Relaxed structures from a DFT study of these cases:
- TaCl5 adsorbed on a full inhibitor layer of aniline (bound by aniline → C6H6N* + ½ H2; 5.4 per nm²) on bare Cu(111)
- the reaction TaCl5 → TaCl4* + Cl* at a full inhibitor layer of aniline (bound by aniline → C6H6N* + ½ H2; 5.4 per nm²) on bare Cu(111)
- the reaction [C6H6N]* + TaCl5 → Cl* + [C6H6N]TaCl4 at a full inhibitor layer of aniline (bound by aniline → C6H6N* + ½ H2; 5.4 per nm²) on bare Cu(111)
- TaCl5 adsorbed on a full inhibitor layer of aniline (bound by aniline → C6H6N* + ½ H2; 5.4 per nm²), less one molecule per cell, on bare Cu(111)
- the reaction TaCl5 → TaCl4* + Cl* at a full inhibitor layer of aniline (bound by aniline → C6H6N* + ½ H2; 5.4 per nm²), less one molecule per cell, on bare Cu(111)
- the reaction [C6H6N]* + TaCl5 → Cl* + [C6H6N]TaCl4 at a full inhibitor layer of aniline (bound by aniline → C6H6N* + ½ H2; 5.4 per nm²), less one molecule per cell, on bare Cu(111)

They can include metastable forms and reference structures, such as a clean host or a free molecule. Learned potentials proposed many of the starting structures, and made any amorphous part.

A slab (C42Cu108H42N7), relaxed in r2SCAN+rVV10 with the first 54 atoms held:
199
Lattice="13.0813 0 0 -6.5407 11.3288 0 0 0 27.5" pbc="T T F"
Cu 2.907 0 6
Cu 7.267 0 6
Cu 11.628 0 6
Cu 0.727 1.259 6
Cu 5.087 1.259 6
Cu 9.448 1.259 6
Cu -1.454 2.518 6
Cu 2.907 2.518 6
Cu 7.267 2.518 6
Cu 0.727 3.776 6
Cu 5.087 3.776 6
Cu 9.448 3.776 6
Cu -1.454 5.035 6
Cu 2.907 5.035 6
Cu 7.267 5.035 6
Cu -3.634 6.294 6
Cu 0.727 6.294 6
Cu 5.087 6.294 6
Cu -1.454 7.553 6
Cu 2.907 7.553 6
Cu 7.267 7.553 6
Cu -3.634 8.811 6
Cu 0.727 8.811 6
Cu 5.087 8.811 6
Cu -5.814 10.07 6
Cu -1.453 10.07 6
Cu 2.907 10.07 6
Cu 1.454 0 8.055
Cu 5.814 0 8.055
Cu 10.174 0 8.055
Cu -0.727 1.259 8.055
Cu 3.634 1.259 8.055
Cu 7.994 1.259 8.055
Cu 1.454 2.518 8.055
Cu 5.814 2.518 8.055
Cu 10.174 2.518 8.055
Cu -0.727 3.776 8.055
Cu 3.634 3.776 8.055
Cu 7.994 3.776 8.055
Cu -2.907 5.035 8.055
Cu 1.454 5.035 8.055
Cu 5.814 5.035 8.055
Cu -0.727 6.294 8.055
Cu 3.634 6.294 8.055
Cu 7.994 6.294 8.055
Cu -2.907 7.553 8.055
Cu 1.454 7.553 8.055
Cu 5.814 7.553 8.055
Cu -5.087 8.811 8.055
Cu -0.727 8.811 8.055
Cu 3.634 8.811 8.055
Cu -2.907 10.07 8.055
Cu 1.454 10.07 8.055
Cu 5.814 10.07 8.055
Cu 6.538 1.205 10.1
Cu 10.894 1.226 10.069
Cu 2.173 1.277 10.116
Cu -0.005 2.482 10.1
Cu 4.351 2.497 10.086
Cu 8.712 2.514 10.062
Cu 2.172 3.774 10.103
Cu 6.491 3.752 10.098
Cu 10.904 3.76 10.067
Cu 4.316 5 10.131
Cu 8.731 5.037 10.09
Cu 0.008 5.058 10.085
Cu -2.211 6.292 10.107
Cu 2.186 6.312 10.133
Cu 6.552 6.281 10.089
Cu 4.355 7.536 10.091
Cu -2.183 8.798 10.08
Cu 2.172 8.795 10.109
Cu 4.387 10.024 10.089
Cu -4.363 10.057 10.114
Cu -6.524 11.315 10.1
Cu -2.225 11.305 10.127
Cu 2.151 11.32 10.072
Cu -4.358 7.562 10.157
Cu 0.03 7.557 10.16
Cu 6.527 8.741 10.174
Cu -0.025 10.049 10.152
Cu 7.261 4.94 12.049
Cu 5.108 6.226 12.045
Cu 2.943 10.135 12.011
Cu 5.104 1.211 12.069
Cu 9.453 1.269 12.08
Cu 7.285 2.47 12.06
Cu 11.595 2.487 12.098
Cu 2.95 2.58 12.145
Cu 0.67 3.739 12.055
Cu 9.465 3.735 12.089
Cu -1.478 5.004 12.066
Cu -1.429 7.513 12.078
Cu 7.226 9.997 12.086
Cu 5.083 11.317 12.09
Cu 2.791 0.091 12.168
Cu 0.663 1.27 12.236
Cu 5.111 3.735 12.242
Cu 2.793 5.097 12.178
Cu -3.601 6.265 12.235
Cu 0.693 6.317 12.249
Cu 2.988 7.601 12.174
Cu -3.591 8.83 12.173
Cu -1.497 10.049 12.163
Cu 7.273 0.001 12.256
Cu 7.298 7.416 12.292
Cu 0.793 8.832 12.257
Cu 5.131 8.761 12.29
N 1.788 0.771 13.837
N 3.966 3.269 13.806
N -2.614 9.633 13.792
H 8.25 4.121 13.858
N 1.65 5.773 13.895
N 8.498 6.818 13.895
N 3.975 8.214 13.853
N 0.758 10.165 13.871
H -0.507 4.128 13.953
H 5.316 5.827 14.034
H -5.407 9.501 13.996
H -3.064 10.521 14.018
H 3.371 4.045 14.101
H 9.512 0.377 14.151
H 2.199 1.629 14.197
H 6.229 1.828 14.238
H 2.279 6.496 14.236
H 3.527 9.068 14.182
H -0.169 9.881 14.181
H -1.498 7.197 14.274
H -4.283 7.722 14.254
C 1.165 0.122 14.914
C -0.061 4.337 14.93
C 8.382 4.558 14.856
C -5.7 10.093 14.87
C 4.371 2.625 14.992
C 1.047 5.191 15.017
C 8.48 5.946 14.995
C 5.007 6.275 14.984
C 4.332 7.499 15.009
C -2.277 9.07 15.033
C 1.502 10.393 15.037
C 5.567 1.91 15.102
C 2.623 11.235 15.073
C -1.702 7.802 15.163
H 8.399 2.632 15.775
H -1.536 3.168 15.938
C 8.454 3.701 15.941
H 6.601 8.384 15.888
C 6.812 9.443 15.954
C 0.878 0.816 16.098
C 3.588 2.769 16.146
H 2.674 3.346 16.085
C -0.657 3.792 16.058
H 5.88 4.671 16.099
H -2.972 10.793 16.128
H 1.095 1.872 16.156
C 5.341 5.609 16.155
C -2.542 9.8 16.206
C 9.803 0.212 16.268
H 10.67 0.864 16.252
C 5.973 1.4 16.327
C 1.536 5.472 16.305
C 8.621 6.445 16.3
C 4.016 8.032 16.266
H 3.528 8.992 16.315
H 0.232 9.157 16.257
C 1.077 9.833 16.256
H 6.927 0.898 16.401
H 2.39 6.13 16.414
C -1.428 7.273 16.414
H -1.025 6.276 16.488
H 8.715 7.514 16.452
C 6.548 10.141 17.126
C 0.316 0.167 17.186
C 8.596 4.21 17.226
C -0.15 4.067 17.324
C 3.989 2.244 17.364
C 0.953 4.912 17.432
C 8.672 5.59 17.391
C 5.011 6.148 17.394
C 4.349 7.37 17.437
C 1.695 10.165 17.45
C 5.193 1.56 17.466
C -2.254 9.27 17.454
C 2.789 11.03 17.472
C -1.696 8.001 17.568
H 6.103 9.632 17.971
H 0.112 0.736 18.087
H 8.643 3.543 18.078
H 3.357 2.388 18.234
H -0.621 3.652 18.207
H 5.28 5.622 18.302
H -2.471 9.861 18.337
H 5.531 1.162 18.415
H 1.365 5.151 18.407
H 8.788 6.015 18.382
H 4.085 7.822 18.388
H 1.318 9.734 18.371
H 3.277 11.283 18.405
H -1.482 7.573 18.541

A slab (C42Cl5Cu108H42N7Ta), relaxed in r2SCAN+rVV10 with the first 54 atoms held:
205
Lattice="13.0813 0 0 -6.5407 11.3288 0 0 0 30" pbc="T T F"
Cu 2.907 0 6
Cu 7.267 0 6
Cu 11.628 0 6
Cu 0.727 1.259 6
Cu 5.087 1.259 6
Cu 9.448 1.259 6
Cu -1.454 2.518 6
Cu 2.907 2.518 6
Cu 7.267 2.518 6
Cu 0.727 3.776 6
Cu 5.087 3.776 6
Cu 9.448 3.776 6
Cu -1.454 5.035 6
Cu 2.907 5.035 6
Cu 7.267 5.035 6
Cu -3.634 6.294 6
Cu 0.727 6.294 6
Cu 5.087 6.294 6
Cu -1.454 7.553 6
Cu 2.907 7.553 6
Cu 7.267 7.553 6
Cu -3.634 8.811 6
Cu 0.727 8.811 6
Cu 5.087 8.811 6
Cu -5.814 10.07 6
Cu -1.453 10.07 6
Cu 2.907 10.07 6
Cu 1.454 0 8.056
Cu 5.814 0 8.056
Cu 10.174 0 8.056
Cu -0.727 1.259 8.056
Cu 3.634 1.259 8.056
Cu 7.994 1.259 8.056
Cu 1.454 2.518 8.056
Cu 5.814 2.518 8.056
Cu 10.174 2.518 8.056
Cu -0.727 3.776 8.056
Cu 3.634 3.776 8.056
Cu 7.994 3.776 8.056
Cu -2.907 5.035 8.056
Cu 1.454 5.035 8.056
Cu 5.814 5.035 8.056
Cu -0.727 6.294 8.056
Cu 3.634 6.294 8.056
Cu 7.994 6.294 8.056
Cu -2.907 7.553 8.056
Cu 1.454 7.553 8.056
Cu 5.814 7.553 8.056
Cu -5.087 8.811 8.056
Cu -0.727 8.811 8.056
Cu 3.634 8.811 8.056
Cu -2.907 10.07 8.056
Cu 1.454 10.07 8.056
Cu 5.814 10.07 8.056
Cu 6.511 1.259 10.026
Cu 10.885 1.241 10.112
Cu 0.002 2.461 10.133
Cu 4.34 2.507 10.109
Cu 8.75 2.49 10.089
Cu -2.154 3.767 10.098
Cu 2.18 3.768 10.115
Cu 6.483 3.771 10.075
Cu -0.005 5.031 10.117
Cu 4.312 5.002 10.145
Cu 8.736 5.016 10.11
Cu -2.218 6.278 10.131
Cu 2.177 6.31 10.134
Cu 6.537 6.297 10.075
Cu -0.004 7.502 10.111
Cu 4.348 7.535 10.088
Cu 8.715 7.546 10.131
Cu -2.179 8.788 10.07
Cu 2.195 8.813 10.099
Cu 4.365 10.031 10.1
Cu -4.349 10.061 10.111
Cu -0.042 10.055 10.078
Cu -6.529 11.312 10.097
Cu -2.223 11.317 10.148
Cu 2.174 11.327 10.072
Cu 2.172 1.267 10.164
Cu 6.518 8.757 10.156
Cu 7.298 2.573 11.974
Cu 7.232 4.996 12.027
Cu 0.725 8.806 12.046
Cu 0.638 11.321 11.99
Cu 5.068 1.242 12.095
Cu 11.643 2.486 12.143
Cu 0.703 3.717 12.068
Cu 9.485 3.752 12.11
Cu 5.095 6.238 12.06
Cu -1.44 7.543 12.101
Cu -3.577 8.797 12.113
Cu 7.267 9.986 12.073
Cu 2.886 10.122 12.102
Cu 5.125 11.283 12.075
Cu 9.481 1.218 12.232
Cu 2.935 2.55 12.2
Cu -1.454 5.037 12.159
Cu 2.819 5.114 12.2
Cu 9.416 6.28 12.233
Cu 2.974 7.624 12.171
Cu -1.478 10.064 12.182
Cu 2.827 0.036 12.251
Cu 0.684 1.188 12.317
Cu 5.057 3.769 12.292
Cu 0.713 6.308 12.252
Cu 7.271 7.46 12.253
Cu 5.134 8.763 12.257
N 3.957 8.311 13.838
N -2.334 9.496 13.839
N 2.701 11.18 13.786
Cl 6.824 1.572 13.852
N 3.824 3.15 13.904
H 7.816 4.277 13.946
N 1.787 5.81 13.874
N 8.32 6.959 13.943
H 1.694 11.135 13.903
N 1.735 0.646 13.961
H 0.394 3.483 14.046
H 3.398 4.05 14.123
H 0.308 8.915 14.116
H 3.487 9.183 14.071
H 7.016 9.578 14.13
H -3.182 9.981 14.132
H 5.349 6.004 14.237
H 2.262 6.656 14.179
H 2.167 1.516 14.264
H -4.397 7.85 14.274
Cl 10.424 2.937 14.355
Cl -1.768 5.96 14.365
H 11.798 0.136 14.617
H 4.572 0.57 14.551
C 7.994 4.743 14.916
C 0.728 3.903 15.001
C 1.395 5.13 15.036
C 8.259 6.122 15.002
C -0.265 8.926 15.047
C -1.637 9.189 15.015
C 5.039 6.532 15.143
C 4.319 7.721 15.054
C -5.675 9.964 15.079
C -5.06 11.223 15.115
C 3.168 11.308 15.097
C 4.151 2.595 15.16
C 11.063 0.067 15.417
C 4.593 1.283 15.365
H 1.178 11.275 15.918
H 7.712 2.85 15.961
H -0.09 2.26 16.084
C 7.924 3.903 16.075
Ta 10.094 4.673 16.123
C 0.443 3.199 16.157
H 3.605 4.382 16.189
H 6.706 8.259 16.153
H 1.459 8.553 16.24
C 0.394 8.727 16.249
C -2.313 9.218 16.242
C 7.206 9.213 16.228
H 3.384 9.258 16.221
H -3.364 9.467 16.244
C 2.235 11.307 16.15
C 4.029 3.399 16.299
C 1.708 5.651 16.3
C 8.761 6.532 16.288
C 3.946 8.341 16.259
C 1.861 0.374 16.387
H 5.913 5.079 16.415
C 5.382 6.012 16.379
H 2.226 6.598 16.365
H -3.867 7.505 16.392
H 2.308 1.354 16.473
C 5.09 0.891 16.6
C 11.464 0.052 16.741
H -1.031 11.232 16.706
H 12.512 0.135 16.975
C 0.813 3.703 17.4
C 8.021 4.479 17.366
C -1.653 9.027 17.442
C 1.427 4.944 17.46
C 8.444 5.792 17.473
C 4.295 7.819 17.492
C -0.284 8.793 17.459
C -5.452 9.684 17.466
C -4.86 10.942 17.532
C 2.647 11.257 17.472
Cl 10.559 2.945 17.64
C 4.442 2.979 17.551
Cl -1.596 5.902 17.561
C 5.025 6.64 17.565
C 5.031 1.73 17.704
C 4.001 11.266 17.776
H 7.895 3.859 18.243
H 0.576 3.153 18.302
H 1.9 11.213 18.258
H 4.315 3.647 18.397
H 1.696 5.378 18.417
H 8.669 6.224 18.437
H 3.992 8.347 18.389
H 0.244 8.637 18.392
H -2.216 9.078 18.367
H 7.468 9.092 18.359
H 2.005 0.021 18.483
H 5.306 6.21 18.519
H 5.404 1.398 18.666
H 4.341 11.246 18.804

A slab (C42Cu108H42N7), relaxed in r2SCAN+rVV10 with the first 54 atoms held:
199
Lattice="13.0813 0 0 -6.5407 11.3288 0 0 0 27.5" pbc="T T F"
Cu 2.907 0 6
Cu 7.267 0 6
Cu 11.628 0 6
Cu 0.727 1.259 6
Cu 5.087 1.259 6
Cu 9.448 1.259 6
Cu -1.454 2.518 6
Cu 2.907 2.518 6
Cu 7.267 2.518 6
Cu 0.727 3.776 6
Cu 5.087 3.776 6
Cu 9.448 3.776 6
Cu -1.454 5.035 6
Cu 2.907 5.035 6
Cu 7.267 5.035 6
Cu -3.634 6.294 6
Cu 0.727 6.294 6
Cu 5.087 6.294 6
Cu -1.454 7.553 6
Cu 2.907 7.553 6
Cu 7.267 7.553 6
Cu -3.634 8.811 6
Cu 0.727 8.811 6
Cu 5.087 8.811 6
Cu -5.814 10.07 6
Cu -1.453 10.07 6
Cu 2.907 10.07 6
Cu 1.454 0 8.055
Cu 5.814 0 8.055
Cu 10.174 0 8.055
Cu -0.727 1.259 8.055
Cu 3.634 1.259 8.055
Cu 7.994 1.259 8.055
Cu 1.454 2.518 8.055
Cu 5.814 2.518 8.055
Cu 10.174 2.518 8.055
Cu -0.727 3.776 8.055
Cu 3.634 3.776 8.055
Cu 7.994 3.776 8.055
Cu -2.907 5.035 8.055
Cu 1.454 5.035 8.055
Cu 5.814 5.035 8.055
Cu -0.727 6.294 8.055
Cu 3.634 6.294 8.055
Cu 7.994 6.294 8.055
Cu -2.907 7.553 8.055
Cu 1.454 7.553 8.055
Cu 5.814 7.553 8.055
Cu -5.087 8.811 8.055
Cu -0.727 8.811 8.055
Cu 3.634 8.811 8.055
Cu -2.907 10.07 8.055
Cu 1.454 10.07 8.055
Cu 5.814 10.07 8.055
Cu 6.518 1.26 10.037
Cu 10.872 1.232 10.105
Cu 2.175 1.276 10.149
Cu 0.003 2.469 10.114
Cu 4.338 2.511 10.079
Cu 8.731 2.491 10.109
Cu 2.178 3.778 10.118
Cu 6.5 3.765 10.1
Cu 10.905 3.757 10.076
Cu 0.014 5.033 10.097
Cu 4.323 5.012 10.13
Cu 8.725 5.026 10.098
Cu -2.207 6.279 10.099
Cu 2.188 6.323 10.136
Cu 6.562 6.281 10.106
Cu 0.014 7.509 10.097
Cu 4.359 7.538 10.094
Cu -4.362 7.56 10.141
Cu -2.181 8.79 10.082
Cu 2.203 8.825 10.114
Cu -0.047 10.045 10.067
Cu 4.361 10.034 10.128
Cu -4.351 10.052 10.122
Cu -6.529 11.317 10.097
Cu -2.231 11.304 10.124
Cu 2.184 11.323 10.068
Cu 6.518 8.75 10.173
Cu 5.094 1.236 12.043
Cu 0.727 8.811 12.038
Cu 0.638 11.327 11.972
Cu 7.262 2.467 12.064
Cu 11.604 2.491 12.099
Cu 0.687 3.72 12.074
Cu 9.468 3.743 12.121
Cu 7.278 4.926 12.084
Cu -1.464 5.001 12.085
Cu 5.114 6.253 12.053
Cu -1.408 7.487 12.073
Cu 7.261 10.002 12.079
Cu 5.111 11.318 12.079
Cu 2.828 0.06 12.202
Cu 2.961 2.589 12.18
Cu 5.099 3.751 12.218
Cu 2.839 5.123 12.183
Cu -3.584 6.283 12.178
Cu 2.977 7.651 12.184
Cu -3.544 8.809 12.173
Cu -1.449 10.064 12.191
Cu 2.858 10.182 12.155
Cu 0.678 1.23 12.295
Cu 9.434 1.281 12.273
Cu 0.719 6.304 12.265
Cu 7.306 7.465 12.284
Cu 5.126 8.791 12.285
N 9.012 0.049 13.813
N 3.996 3.257 13.84
N 8.443 6.935 13.842
N -2.404 9.522 13.83
N 1.815 0.743 13.886
H -0.165 3.979 13.917
N 1.821 5.802 13.87
N 3.939 8.374 13.875
H 6.835 4.756 13.988
H 0.168 8.705 14.049
H 1.463 11.302 13.962
H 4.928 0.704 14.075
H 3.413 9.212 14.118
H 2.267 1.612 14.167
H 3.564 4.124 14.155
H 5.605 6.296 14.242
H 2.38 6.58 14.214
H 7.043 9.703 14.158
H -3.128 10.15 14.177
H -4.163 7.716 14.289
H 11.602 0.473 14.475
C 7.815 4.656 14.475
C 8.643 5.789 14.611
C 0.359 4.116 14.871
C 4.955 1.299 14.99
C 4.486 2.616 14.989
C 1.36 5.084 14.98
C -0.425 8.586 14.958
C -1.766 8.987 14.961
C 1.536 0.047 15.07
C 9.562 0.153 15.097
H 7.383 2.644 15.102
C 4.35 7.813 15.092
C -5.663 10.14 15.09
C 8.06 3.487 15.202
C 5.221 6.723 15.168
C 10.924 0.361 15.322
C 9.711 5.708 15.523
H -2.704 6.554 15.63
H -0.871 2.664 15.825
C -0.079 3.389 15.963
H 1.124 11.174 16.049
C 9.113 3.436 16.102
H 1.244 7.858 16.073
C 0.198 8.132 16.111
H -0.863 10.983 16.142
C 8.719 0.021 16.213
C 5.376 0.692 16.164
C 4.474 3.294 16.216
H 4.103 4.307 16.244
H 6.704 8.496 16.247
C -2.451 8.923 16.185
H -3.482 9.244 16.226
C 1.955 0.574 16.307
H 2.458 1.534 16.33
C 9.92 4.563 16.267
C 1.884 5.318 16.262
C 3.896 8.365 16.303
H 3.225 9.213 16.277
C 7.201 9.454 16.275
H 6.349 5.404 16.42
H 2.656 6.07 16.39
C 5.65 6.23 16.394
C 11.415 0.434 16.618
H 9.292 2.543 16.684
H 12.474 0.59 16.769
H -2.339 4.541 16.971
C 0.457 3.623 17.225
C -0.496 8.069 17.314
C -1.826 8.477 17.339
C 5.369 1.381 17.371
C 4.914 2.693 17.384
C 1.434 4.603 17.363
C 9.213 0.105 17.504
C 4.309 7.861 17.524
C -5.455 9.985 17.489
C -4.806 11.216 17.491
C 5.195 6.789 17.584
C 10.572 0.313 17.717
H 0.111 3.055 18.081
H -0.003 7.714 18.211
H 8.53 0.003 18.34
H 5.694 0.892 18.281
H 4.889 3.26 18.309
H 1.867 4.812 18.335
H -2.393 8.449 18.263
H 2.081 0.325 18.421
H 3.944 8.325 18.433
H 7.451 9.442 18.41
H 5.537 6.401 18.535
H 10.975 0.372 18.721

A slab (C42Cl5Cu108H42N7Ta, net moment 0.9 μB), relaxed in r2SCAN+rVV10 with the first 54 atoms held:
205
Lattice="13.0813 0 0 -6.5407 11.3288 0 0 0 30" pbc="T T F"
Cu 2.907 0 6
Cu 7.267 0 6
Cu 11.628 0 6
Cu 0.727 1.259 6
Cu 5.087 1.259 6
Cu 9.448 1.259 6
Cu -1.454 2.518 6
Cu 2.907 2.518 6
Cu 7.267 2.518 6
Cu 0.727 3.776 6
Cu 5.087 3.776 6
Cu 9.448 3.776 6
Cu -1.454 5.035 6
Cu 2.907 5.035 6
Cu 7.267 5.035 6
Cu -3.634 6.294 6
Cu 0.727 6.294 6
Cu 5.087 6.294 6
Cu -1.454 7.553 6
Cu 2.907 7.553 6
Cu 7.267 7.553 6
Cu -3.634 8.811 6
Cu 0.727 8.811 6
Cu 5.087 8.811 6
Cu -5.814 10.07 6
Cu -1.453 10.07 6
Cu 2.907 10.07 6
Cu 1.454 0 8.056
Cu 5.814 0 8.056
Cu 10.174 0 8.056
Cu -0.727 1.259 8.056
Cu 3.634 1.259 8.056
Cu 7.994 1.259 8.056
Cu 1.454 2.518 8.056
Cu 5.814 2.518 8.056
Cu 10.174 2.518 8.056
Cu -0.727 3.776 8.056
Cu 3.634 3.776 8.056
Cu 7.994 3.776 8.056
Cu -2.907 5.035 8.056
Cu 1.454 5.035 8.056
Cu 5.814 5.035 8.056
Cu -0.727 6.294 8.056
Cu 3.634 6.294 8.056
Cu 7.994 6.294 8.056
Cu -2.907 7.553 8.056
Cu 1.454 7.553 8.056
Cu 5.814 7.553 8.056
Cu -5.087 8.811 8.056
Cu -0.727 8.811 8.056
Cu 3.634 8.811 8.056
Cu -2.907 10.07 8.056
Cu 1.454 10.07 8.056
Cu 5.814 10.07 8.056
Cu 8.706 2.514 10.044
Cu 6.541 1.199 10.102
Cu 2.171 1.279 10.122
Cu 10.885 1.256 10.102
Cu -0.018 2.476 10.144
Cu 4.342 2.499 10.086
Cu 6.481 3.749 10.095
Cu -2.158 3.761 10.115
Cu 2.163 3.774 10.108
Cu -0.017 5.048 10.125
Cu 4.307 5 10.126
Cu 8.725 5.045 10.08
Cu -2.209 6.271 10.148
Cu 2.176 6.301 10.127
Cu 6.545 6.29 10.059
Cu 4.356 7.533 10.068
Cu -4.334 7.561 10.145
Cu -2.171 8.793 10.086
Cu 2.177 8.784 10.092
Cu 6.529 8.766 10.117
Cu 4.382 10.029 10.075
Cu -4.348 10.055 10.102
Cu -6.522 11.324 10.081
Cu -2.221 11.29 10.116
Cu 2.153 11.318 10.077
Cu 0.028 7.547 10.158
Cu -0.01 10.055 10.197
Cu 5.064 1.196 12.031
Cu 7.198 2.541 12.035
Cu 9.434 3.774 12.024
Cu 7.242 4.991 12.03
Cu 5.125 6.229 12.027
Cu 7.241 10.003 12.042
Cu 2.957 10.095 12
Cu 9.474 1.259 12.068
Cu 0.673 3.732 12.083
Cu -1.425 7.529 12.08
Cu 3.029 7.578 12.142
Cu 5.093 11.296 12.054
Cu 2.781 0.074 12.157
Cu 11.595 2.502 12.244
Cu 2.922 2.563 12.163
Cu -1.492 5.011 12.222
Cu 2.813 5.094 12.179
Cu 7.298 7.482 12.157
Cu -3.582 8.824 12.193
Cu 0.839 8.781 12.244
Cu 5.158 8.751 12.235
Cu -1.477 10.047 12.204
Cu 0.654 1.233 12.252
Cu 5.052 3.742 12.252
Cu 0.687 6.275 12.255
Cu 9.41 6.276 12.27
Cu 0.726 11.241 12.352
N 3.861 3.224 13.836
N 4.137 8.061 13.824
N -2.605 9.707 13.817
N 1.705 0.677 13.873
Cl 8.05 1.613 13.866
H 5.462 5.655 13.944
N 1.813 5.819 13.851
H 7.33 9.433 13.938
H 5.42 1.019 14.026
N 1.053 9.877 13.95
H -3.166 10.539 14.003
H 3.566 10.979 13.997
H 3.357 4.054 14.145
H 8.367 4.081 14.062
H 2.282 6.696 14.072
N 8.66 6.744 14.092
H 2.123 1.534 14.228
H 3.701 8.907 14.186
H 0.144 9.622 14.332
H 0.569 3.441 14.355
H -4.148 7.677 14.398
H -0.843 7.756 14.375
Cl -1.641 5.408 14.587
Cl 11.021 2.443 14.771
C 5.206 6.118 14.903
C -5.729 9.955 14.902
C 5.126 1.465 14.98
C 4.281 2.57 15.004
C 4.55 7.344 14.957
C 3.155 10.707 14.975
C -5.292 11.279 14.982
C 8.412 4.526 15.052
C 1.522 5.234 15.091
C 8.59 5.941 15.148
C -2.194 9.262 15.082
C 1.873 10.143 15.06
C 0.913 3.986 15.236
C -1.29 8.219 15.251
H 6.765 8.181 15.929
H 11.449 0.066 15.981
H 5.993 4.465 15.967
C 7.038 9.221 16.035
H 6.364 0.126 16.077
C 5.663 0.943 16.142
H 7.86 2.671 16.051
C 5.546 5.438 16.058
H -3.325 10.742 16.143
C 3.916 10.981 16.101
C 8.134 3.708 16.178
H 2.229 6.937 16.179
C 4.276 7.852 16.235
C -2.673 9.892 16.239
C 1.345 0.504 16.268
C 3.906 3.059 16.265
H 3.266 3.923 16.324
C 1.844 5.931 16.263
H 3.744 8.776 16.32
H 1.804 1.475 16.375
Ta 10.358 4.185 16.385
C 1.398 9.899 16.361
C 0.659 3.47 16.497
C 8.924 6.384 16.467
C -0.934 7.785 16.515
H 0.412 9.491 16.487
H 0.105 2.548 16.586
H -0.237 6.968 16.607
H -3.755 7.381 16.61
C 5.295 5.969 17.317
C 7.079 9.808 17.295
C 5.318 1.461 17.385
C 4.408 2.509 17.434
C 4.659 7.198 17.391
C 3.423 10.721 17.373
C -5.578 11.127 17.398
C 8.207 4.274 17.469
C 1.685 5.367 17.518
C -2.3 9.474 17.504
C 2.149 10.184 17.49
C 1.099 4.116 17.645
C 8.615 5.603 17.588
C -1.429 8.405 17.655
Cl 10.619 2.37 17.883
Cl -1.634 5.311 18.154
H 5.559 5.413 18.209
H 6.806 9.235 18.172
H 4.027 10.931 18.245
H 5.738 1.034 18.288
H 8.025 3.664 18.341
H 4.424 7.651 18.349
H 1.044 0.277 18.369
H 4.096 2.932 18.384
H 1.984 5.932 18.394
H -2.693 10.002 18.366
H 1.725 9.972 18.466
H 0.906 3.684 18.619
H 8.798 6.015 18.57
H -1.132 8.058 18.635
